Relaxed point defects in CaGd4O7 (P-1)

Each is one defect in a periodic cell, named by the atoms that it adds and removes. Nearby atoms may have rearranged, and its site needn't be the most stable one. Unless it was free, the lattice is the bulk crystal's, which may come from another functional.

One interstitial He atom (Ca8Gd32HeO56, net moment 28 μB), relaxed in r2SCAN with the lattice free:
97
Lattice="-7.1916 9.1523 0.0162 -7.2131 -9.1566 -0.0223 9.0055 -14.8061 10.8633" pbc="T T T"
O -8.111 -1.074 0.005
O -0.91 -1.068 0.008
O -9.914 1.075 -0.001
O -2.716 1.077 0.003
Ca -6.295 -5.969 0.653
Gd -9.889 3.192 0.664
Ca -6.284 3.187 0.676
Gd -2.698 3.194 0.67
O -9.952 -3.512 1.049
O -6.246 -3.452 1.084
O -2.748 -3.507 1.051
O -6.235 5.714 1.102
Gd -6.321 -9.938 1.326
Gd -6.309 -0.782 1.345
Gd -9.891 -0.787 1.362
Gd -2.691 -0.786 1.365
O -8.156 -5.857 2.038
O -0.931 -5.851 2.046
O -4.435 -5.839 2.007
O -4.449 3.319 2.038
Gd -11.706 -3.743 2.84
Gd -8.087 -3.707 2.814
Gd -4.496 -3.735 2.834
Gd -0.877 -3.711 2.824
O -4.492 -10.629 2.94
O -8.11 -1.486 2.923
O -0.909 -1.483 2.93
O -2.66 -8.401 3.05
O -4.482 -1.479 2.955
O -6.343 -8.421 3.068
O -6.328 0.737 3.084
O -2.674 0.75 3.069
Gd -8.123 -7.387 3.732
Ca -4.491 -7.371 3.678
Gd -0.896 -7.368 3.733
He -6.246 -5.871 3.678
Ca -4.501 1.803 3.702
O -2.689 -12.627 4.159
O -6.309 -3.462 4.188
O -2.678 -3.473 4.178
O 0.894 -3.47 4.188
Gd -6.294 -10.262 4.631
Gd -2.71 -10.269 4.644
Gd -6.283 -1.11 4.652
Gd -2.707 -1.118 4.663
O -0.886 -5.774 5.347
O -8.111 -9.053 5.445
O -0.902 -9.05 5.45
O -8.11 -5.785 5.358
O -4.475 -5.79 5.413
O 2.706 -5.781 5.4
O -4.504 -9.058 5.497
O 2.695 -9.059 5.504
Gd -2.696 -13.721 6.182
Gd 0.886 -13.718 6.207
Gd -2.681 -4.566 6.202
Gd 0.898 -4.569 6.214
O -6.29 -11.358 6.656
O -2.717 -11.359 6.664
O 0.913 -11.359 6.663
O -2.707 -2.207 6.684
Ca -0.902 -16.629 7.143
Gd -4.494 -7.459 7.111
Gd 2.705 -7.459 7.115
Ca -0.887 -7.478 7.162
O -2.74 -15.593 7.783
O 0.932 -15.568 7.762
O -2.722 -6.441 7.803
O 0.943 -6.414 7.782
O -0.91 -13.352 7.886
O -4.49 -13.346 7.916
O 2.71 -13.345 7.919
O -0.902 -4.198 7.908
Gd -4.517 -11.119 8.018
Gd -0.893 -11.086 7.999
Gd 2.686 -11.116 8.026
Gd 6.309 -11.084 8.001
O -0.949 -18.147 8.806
O -4.46 -8.979 8.799
O -0.936 -8.993 8.826
O 2.742 -8.974 8.802
Gd -2.706 -14.046 9.479
Gd 0.916 -14.047 9.502
Gd 4.497 -14.046 9.481
Gd 0.924 -4.889 9.519
O 0.841 -20.54 9.74
O 0.857 -11.384 9.759
O -2.646 -11.313 9.788
O 4.552 -11.308 9.793
Gd -2.702 -18.018 10.168
Ca 0.889 -18.015 10.162
Gd 4.501 -18.019 10.168
Ca 0.901 -8.856 10.184
O -2.682 -15.905 10.843
O 4.518 -15.907 10.845
O -4.483 -13.758 10.837
O 2.719 -13.758 10.841
